Relaxed point defects in BSe (R3m)

Each is one defect in a periodic cell, named by the atoms that it adds and removes. Nearby atoms may have rearranged, and its site needn't be the most stable one. Unless it was free, the lattice is the bulk crystal's, which may come from another functional.

One interstitial B atom (B25Se24, charge +1), loosely relaxed in r2SCAN+rVV10:
49
Lattice="-4.8561 -8.4109 0 -6.4747 -1.8691 7.1763 -6.4747 1.8691 -7.1763" pbc="T T T"
B -11.324 -6.549 -6.328
B -9.721 -3.734 -6.329
B -8.102 -0.917 -6.324
Se -11.33 -4.679 -5.394
Se -9.693 -1.871 -5.386
Se -8.081 0.94 -5.379
Se -14.593 -6.57 -1.788
Se -11.366 -6.559 -1.81
Se -8.088 -6.523 -1.796
Se -12.979 -3.76 -1.82
Se -9.592 -3.66 -1.766
Se -6.409 -3.729 -1.803
Se -11.312 -0.949 -1.787
Se -8.048 -0.913 -1.815
Se -4.833 -0.919 -1.791
B -12.982 -5.62 -0.861
B -6.473 -5.588 -0.852
B -11.436 -2.862 -0.869
B -7.954 -2.718 -0.859
B -9.695 -0.018 -0.857
B -6.462 0.013 -0.858
B -3.229 0.029 -0.855
B -9.836 -5.673 -0.84
B -4.819 -2.781 -0.848
B -10.458 -4.176 -0.007
B -12.982 -5.621 0.849
B -14.551 -8.433 0.853
B -11.316 -8.398 0.853
B -8.078 -8.385 0.855
B -9.822 -5.672 0.853
B -6.474 -5.59 0.855
B -11.439 -2.869 0.86
B -4.817 -2.779 0.859
B -7.955 -2.715 0.854
Se -14.594 -6.572 1.785
Se -11.367 -6.555 1.806
Se -8.084 -6.53 1.803
Se -12.983 -3.766 1.814
Se -9.594 -3.661 1.76
Se -6.414 -3.729 1.8
Se -11.31 -0.953 1.785
Se -8.049 -0.908 1.815
Se -4.833 -0.912 1.794
Se -11.337 -8.41 5.378
Se -9.699 -5.602 5.39
Se -8.089 -2.795 5.381
B -9.725 -7.474 6.318
B -8.103 -4.655 6.318
B -6.47 -1.866 6.316

One interstitial Se atom (B24Se25, charge -3, atomic moments summing to 0.6 μB), loosely relaxed in r2SCAN+rVV10:
49
Lattice="-4.8561 -8.4109 0 -6.4747 -1.8691 7.1763 -6.4747 1.8691 -7.1763" pbc="T T T"
B -11.352 -6.527 -6.365
B -9.732 -3.708 -6.265
B -8.132 -0.872 -6.294
Se -8.127 0.956 -5.415
Se -11.324 -4.667 -5.344
Se -9.742 -1.802 -5.348
Se -11.176 -7.203 -2.901
Se -9.617 -3.338 -2.003
Se -11.349 -0.657 -1.916
Se -4.735 -1.058 -1.823
Se -14.499 -6.505 -1.722
Se -6.524 -3.714 -1.671
Se -13.083 -3.615 -1.717
Se -8.051 -0.938 -1.728
Se -8.228 -6.471 -1.596
Se -11.228 -5.452 -1.156
B -6.396 0.06 -1.216
B -9.698 0.057 -0.871
B -11.218 -3.411 -0.775
B -4.854 -2.842 -0.811
B -8.138 -2.71 -0.77
B -3.203 0.039 -0.849
B -6.553 -5.541 -0.711
B -13.158 -5.435 -0.637
B -9.732 -6.343 -0.172
B -10.671 -7.741 0.251
B -14.529 -8.419 0.828
B -8.074 -8.385 0.863
B -11.295 -2.95 0.85
B -8.152 -2.748 0.937
B -4.889 -2.739 0.874
B -6.506 -5.555 0.993
B -13.091 -5.521 1.057
B -9.656 -5.64 1.311
Se -11.316 -0.982 1.58
Se -4.947 -0.782 1.622
Se -14.663 -6.571 1.905
Se -11.46 -6.567 1.907
Se -12.997 -3.659 1.9
Se -9.683 -3.729 1.949
Se -6.485 -3.67 1.866
Se -8.21 -0.963 1.904
Se -7.984 -6.609 2.068
Se -8.091 -2.735 5.384
Se -11.424 -8.293 5.466
Se -9.715 -5.617 5.45
B -6.464 -1.771 6.284
B -9.713 -7.463 6.377
B -8.147 -4.552 6.365
